Relaxed structures from a DFT study of these cases:
- Pt on Ti's site in TiSi (Pnma)
- Pt on Si's site in TiSi (Pnma)

They can include metastable forms and reference structures, such as a clean host or a free molecule. Learned potentials proposed many of the starting structures, and made any amorphous part.

A periodic cell (PtSi96Ti95), relaxed in r2SCAN:
192
Lattice="0 -10.8938 9.9812 0 10.8938 9.9812 -13.0156 0 -9.9812" pbc="T T T"
Si -12.737 -2.731 -6.768
Ti -10.93 -0.918 -6.837
Si -12.735 0.908 -6.77
Si -9.482 0.908 -5.695
Ti -11.866 -2.719 -4.358
Ti -11.863 0.908 -4.355
Ti -11.866 4.534 -4.358
Si -10.045 -0.908 -4.271
Si -10.045 2.723 -4.271
Si -6.794 -0.907 -3.214
Ti -8.616 -2.72 -3.142
Ti -8.622 0.908 -3.134
Ti -10.908 -4.533 -1.859
Ti -10.909 -0.905 -1.853
Ti -4.399 -0.907 -1.856
Ti -10.909 2.72 -1.853
Ti -10.908 6.348 -1.859
Si -12.725 -6.355 -1.773
Si -12.732 -2.722 -1.778
Si -6.221 -2.724 -1.771
Si -12.731 0.908 -1.773
Si -6.222 0.908 -1.769
Si -12.732 4.538 -1.778
Si -12.725 8.171 -1.773
Si -9.481 -6.349 -0.709
Si -9.477 -2.719 -0.724
Si -9.476 0.908 -0.72
Si -2.967 0.908 -0.723
Si -9.477 4.535 -0.724
Ti -7.656 -4.536 -0.637
Ti -7.654 -0.908 -0.64
Ti -7.654 2.723 -0.64
Ti -11.891 -9.986 0.642
Ti -11.868 -6.354 0.639
Ti -11.874 -2.717 0.636
Ti -5.358 -2.718 0.64
Ti -11.871 0.908 0.639
Ti -5.361 0.908 0.64
Ti -11.874 4.533 0.636
Ti -5.358 4.533 0.64
Ti -11.868 8.169 0.639
Si -10.014 -8.173 0.745
Si -10.055 -4.529 0.72
Si -10.049 -0.906 0.723
Si -3.537 -0.906 0.721
Si -10.049 2.722 0.723
Si -3.537 2.722 0.721
Si -10.055 6.345 0.72
Si -6.784 -4.527 1.772
Si -6.792 -0.905 1.775
Si -0.295 -0.913 1.775
Si -6.792 2.721 1.775
Si -6.784 6.343 1.772
Ti -8.612 -6.312 1.857
Ti -8.616 -2.716 1.856
Ti -2.111 -2.726 1.857
Ti -8.617 0.908 1.856
Ti -2.108 0.908 1.854
Ti -8.616 4.532 1.856
Ti -8.612 8.127 1.857
Ti -10.93 -8.16 3.145
Ti -10.911 -4.533 3.136
Ti -4.396 -4.531 3.136
Ti -10.909 -0.907 3.138
Ti -4.397 -0.907 3.136
Ti -10.909 2.723 3.138
Ti -4.397 2.722 3.136
Ti -10.911 6.349 3.136
Ti -4.396 6.346 3.136
Si -12.737 -6.347 3.213
Si -6.224 -6.346 3.207
Si -12.733 -2.722 3.216
Si -6.221 -2.718 3.22
Si -12.733 0.908 3.218
Si -6.22 0.908 3.221
Si -12.733 4.537 3.216
Si -6.221 4.534 3.22
Si -6.224 8.161 3.207
Si -2.972 -6.356 4.267
Si -9.475 -6.35 4.257
Si -9.476 -2.72 4.273
Si -2.967 -2.724 4.27
Ti -1.144 -0.91 4.35
Si -9.479 0.908 4.269
Si -2.967 0.908 4.269
Ti -1.144 2.726 4.35
Si -9.476 4.535 4.273
Si -2.967 4.54 4.27
Si -9.475 8.165 4.257
Ti -7.647 -8.151 4.358
Ti -7.652 -4.537 4.35
Ti -1.148 -4.543 4.35
Ti -7.654 -0.904 4.356
Ti -7.654 2.72 4.356
Ti -7.652 6.353 4.35
Ti -7.647 9.967 4.358
Ti -5.361 -9.986 5.639
Ti -5.371 -6.358 5.623
Ti -11.871 -2.725 5.629
Ti -5.361 -2.724 5.632
Ti -11.873 0.908 5.628
Ti -5.361 0.908 5.634
Ti -11.871 4.541 5.629
Ti -5.361 4.54 5.632
Ti -5.371 8.174 5.623
Si -3.543 -8.171 5.71
Si -10.046 -4.54 5.712
Si -3.542 -4.541 5.713
Si -10.051 -0.907 5.721
Si -3.538 -0.908 5.712
Si -10.051 2.723 5.721
Si -3.538 2.724 5.712
Si -10.046 6.356 5.712
Si -3.542 6.356 5.713
Si -6.794 -8.171 6.767
Ti -8.616 -6.358 6.839
Ti -2.108 -6.358 6.845
Si -6.795 -4.537 6.765
Si -0.285 -4.54 6.762
Ti -2.108 -2.724 6.844
Si -6.792 -0.909 6.768
Si -0.284 -0.906 6.762
Ti -8.612 0.908 6.834
Ti -2.106 0.908 6.843
Si -6.792 2.724 6.768
Si -0.284 2.722 6.762
Ti -2.108 4.539 6.844
Si -6.795 6.353 6.765
Si -0.285 6.355 6.762
Ti -2.108 8.173 6.845
Ti -8.62 -2.72 6.856
Ti -8.62 4.536 6.856
Ti -4.399 -8.171 8.125
Ti -4.4 -4.538 8.129
Ti -10.899 -0.899 8.149
Ti -4.396 -0.908 8.126
Ti -10.899 2.715 8.149
Ti -4.396 2.723 8.126
Ti -4.4 6.354 8.129
Si -6.221 -6.354 8.21
Si -6.224 -2.724 8.214
Si -12.728 0.908 8.21
Si -6.217 0.908 8.214
Si -6.224 4.54 8.214
Si -9.463 0.908 9.234
Ti -1.141 -8.173 9.342
Si -2.966 -6.356 9.259
Ti -7.656 -4.542 9.345
Ti -1.146 -4.54 9.337
Si -9.481 -2.73 9.272
Si -2.967 -2.726 9.258
Ti -7.656 -0.915 9.343
Ti -1.146 -0.908 9.339
Si -2.964 0.908 9.257
Ti -7.656 2.731 9.343
Ti -1.146 2.724 9.339
Si -2.967 4.541 9.258
Ti -1.146 6.356 9.337
Si -2.966 8.172 9.259
Ti -1.141 9.989 9.342
Ti -5.358 -2.73 10.624
Ti -5.348 0.908 10.613
Ti -5.358 4.545 10.624
Si -3.537 -4.54 10.703
Si -10.014 -0.905 10.726
Si -3.541 -0.91 10.699
Si -3.541 2.725 10.699
Si -3.537 6.355 10.703
Si -0.286 -4.535 11.749
Si -0.286 6.351 11.749
Si -0.295 -8.165 11.757
Ti -2.111 -6.353 11.838
Ti -2.11 -2.722 11.837
Si -6.822 -0.91 11.77
Si -0.289 -0.905 11.755
Ti -2.12 0.908 11.836
Si -6.822 2.725 11.77
Si -0.289 2.721 11.755
Ti -2.11 4.538 11.837
Pt -8.659 0.908 11.931
Ti -4.408 -0.907 13.107
Ti -4.408 2.723 13.107
Si -6.199 0.908 13.229
Si -2.972 -2.723 14.249
Si -2.971 0.908 14.248
Ti -1.148 -4.536 14.331
Ti -1.147 -0.908 14.332
Ti -1.147 2.723 14.332
Si -3.543 -0.908 15.691
Si -0.282 -0.907 16.746
Si -0.282 2.723 16.746
Ti -2.107 0.908 16.826

A periodic cell (PtSi95Ti96), relaxed in r2SCAN:
192
Lattice="0 -10.8938 9.9812 0 10.8938 9.9812 -13.0156 0 -9.9812" pbc="T T T"
Ti -10.926 -0.972 -6.873
Si -12.75 -2.742 -6.768
Si -12.702 0.908 -6.772
Pt -9.529 0.908 -5.706
Ti -11.872 -2.727 -4.358
Ti -11.872 4.543 -4.358
Si -10.04 -0.919 -4.265
Ti -11.921 0.908 -4.317
Si -10.04 2.735 -4.265
Si -6.794 -0.907 -3.209
Ti -8.609 -2.73 -3.136
Ti -8.615 0.908 -3.074
Ti -10.907 -4.536 -1.857
Ti -4.396 -0.909 -1.854
Ti -10.907 6.352 -1.857
Si -12.73 -6.353 -1.775
Si -12.73 -2.725 -1.775
Si -6.219 -2.724 -1.771
Ti -10.913 -0.905 -1.846
Si -12.739 0.908 -1.764
Si -6.216 0.908 -1.764
Ti -10.913 2.72 -1.846
Si -12.73 4.54 -1.775
Si -12.73 8.169 -1.775
Si -9.475 -6.352 -0.725
Si -9.476 -2.723 -0.722
Si -9.487 0.908 -0.698
Si -2.967 0.908 -0.722
Si -9.476 4.538 -0.722
Ti -7.65 -4.538 -0.639
Ti -7.653 -0.905 -0.637
Ti -7.653 2.721 -0.637
Ti -11.878 -9.986 0.631
Ti -11.876 -6.352 0.64
Ti -11.872 -2.723 0.64
Ti -5.36 -2.721 0.642
Ti -11.872 0.908 0.647
Ti -5.36 0.908 0.644
Ti -11.872 4.539 0.64
Ti -5.36 4.537 0.642
Ti -11.876 8.168 0.64
Si -10.045 -8.169 0.711
Si -10.047 -4.537 0.722
Si -10.048 -0.911 0.732
Si -3.539 -0.907 0.722
Si -10.048 2.727 0.732
Si -3.539 2.722 0.722
Si -10.047 6.353 0.722
Si -6.788 -4.535 1.775
Si -6.793 -0.907 1.774
Si -0.292 -0.908 1.773
Si -6.793 2.722 1.774
Si -6.788 6.35 1.775
Ti -8.611 -6.353 1.858
Ti -8.614 -2.727 1.859
Ti -2.114 -2.726 1.853
Ti -8.618 0.908 1.862
Ti -2.11 0.908 1.858
Ti -8.614 4.542 1.859
Ti -8.611 8.169 1.858
Ti -10.926 -8.106 3.108
Ti -10.912 -4.526 3.135
Ti -4.392 -4.531 3.134
Ti -10.911 -0.906 3.139
Ti -4.396 -0.906 3.136
Ti -10.911 2.722 3.139
Ti -4.396 2.722 3.136
Ti -10.912 6.341 3.135
Ti -4.392 6.347 3.134
Si -12.75 -6.336 3.213
Si -6.205 -6.343 3.216
Si -12.736 -2.72 3.216
Si -6.217 -2.719 3.217
Si -12.734 0.908 3.219
Si -6.22 0.908 3.218
Si -12.736 4.535 3.216
Si -6.217 4.535 3.217
Si -6.205 8.159 3.216
Si -2.97 -6.356 4.268
Si -9.474 -6.335 4.273
Si -9.475 -2.717 4.269
Si -2.965 -2.721 4.271
Ti -1.14 -0.903 4.348
Si -9.476 0.908 4.27
Si -2.966 0.908 4.272
Ti -1.14 2.718 4.348
Si -9.475 4.533 4.269
Si -2.965 4.537 4.271
Si -9.474 8.151 4.273
Ti -7.623 -8.133 4.357
Ti -7.647 -4.527 4.353
Ti -1.152 -4.548 4.35
Ti -7.65 -0.906 4.352
Ti -7.65 2.721 4.352
Ti -7.647 6.343 4.353
Ti -7.623 9.949 4.357
Ti -5.355 -9.986 5.636
Ti -5.356 -6.355 5.634
Ti -11.872 -2.723 5.628
Ti -5.359 -2.721 5.631
Ti -11.871 0.908 5.63
Ti -5.36 0.908 5.631
Ti -11.872 4.538 5.628
Ti -5.359 4.537 5.631
Ti -5.356 8.17 5.634
Si -3.537 -8.171 5.713
Si -10.046 -4.532 5.713
Si -3.54 -4.54 5.711
Si -10.047 -0.907 5.714
Si -3.537 -0.908 5.714
Si -10.047 2.723 5.714
Si -3.537 2.724 5.714
Si -10.046 6.347 5.713
Si -3.54 6.355 5.711
Si -6.794 -8.171 6.772
Ti -2.108 -6.355 6.845
Ti -8.609 -6.348 6.845
Si -6.788 -4.536 6.765
Si -0.286 -4.54 6.761
Ti -8.612 -2.723 6.844
Ti -2.111 -2.728 6.846
Si -6.791 -0.907 6.765
Si -0.297 -0.914 6.77
Ti -8.612 0.908 6.839
Si -6.791 2.723 6.765
Si -0.297 2.73 6.77
Ti -8.612 4.538 6.844
Ti -2.111 4.544 6.846
Si -6.788 6.352 6.765
Si -0.286 6.355 6.761
Ti -2.108 8.17 6.845
Ti -2.114 0.908 6.851
Ti -4.396 -8.169 8.127
Ti -4.398 -4.539 8.127
Ti -10.908 -0.91 8.123
Ti -4.398 -0.907 8.126
Ti -10.908 2.726 8.123
Ti -4.398 2.723 8.126
Ti -4.398 6.355 8.127
Si -6.219 -6.354 8.21
Si -6.221 -2.723 8.207
Si -12.73 0.908 8.205
Si -6.221 0.908 8.209
Si -6.221 4.539 8.207
Si -9.476 0.908 9.243
Ti -1.146 -8.17 9.338
Si -2.968 -6.355 9.259
Ti -7.65 -4.54 9.342
Ti -1.147 -4.539 9.337
Si -9.475 -2.726 9.256
Si -2.969 -2.725 9.259
Ti -7.65 -0.908 9.34
Ti -1.151 -0.912 9.347
Si -2.968 0.908 9.262
Ti -7.65 2.724 9.34
Ti -1.151 2.728 9.347
Si -2.969 4.54 9.259
Ti -1.147 6.355 9.337
Si -2.968 8.171 9.259
Ti -1.146 9.986 9.338
Ti -5.361 -2.73 10.619
Ti -5.358 0.908 10.621
Ti -5.361 4.545 10.619
Si -3.539 -4.54 10.702
Si -10.045 -0.909 10.692
Si -3.542 -0.909 10.702
Si -3.542 2.725 10.702
Si -3.539 6.356 10.702
Si -0.292 -4.533 11.749
Si -0.292 6.349 11.749
Si -0.292 -8.17 11.754
Ti -2.114 -6.353 11.834
Ti -2.112 -2.721 11.835
Si -6.782 -0.913 11.76
Si -0.288 -0.907 11.755
Ti -8.602 0.908 11.819
Ti -2.112 0.908 11.837
Si -6.782 2.729 11.76
Si -0.288 2.722 11.755
Ti -2.112 4.537 11.835
Ti -4.391 -0.904 13.115
Ti -4.391 2.72 13.115
Si -6.226 0.908 13.208
Si -2.97 -2.722 14.249
Ti -1.152 -4.531 14.331
Ti -1.147 -0.907 14.333
Si -2.967 0.908 14.251
Ti -1.147 2.723 14.333
Si -3.537 -0.908 15.694
Si -0.286 -0.908 16.745
Si -0.286 2.724 16.745
Ti -2.108 0.908 16.827
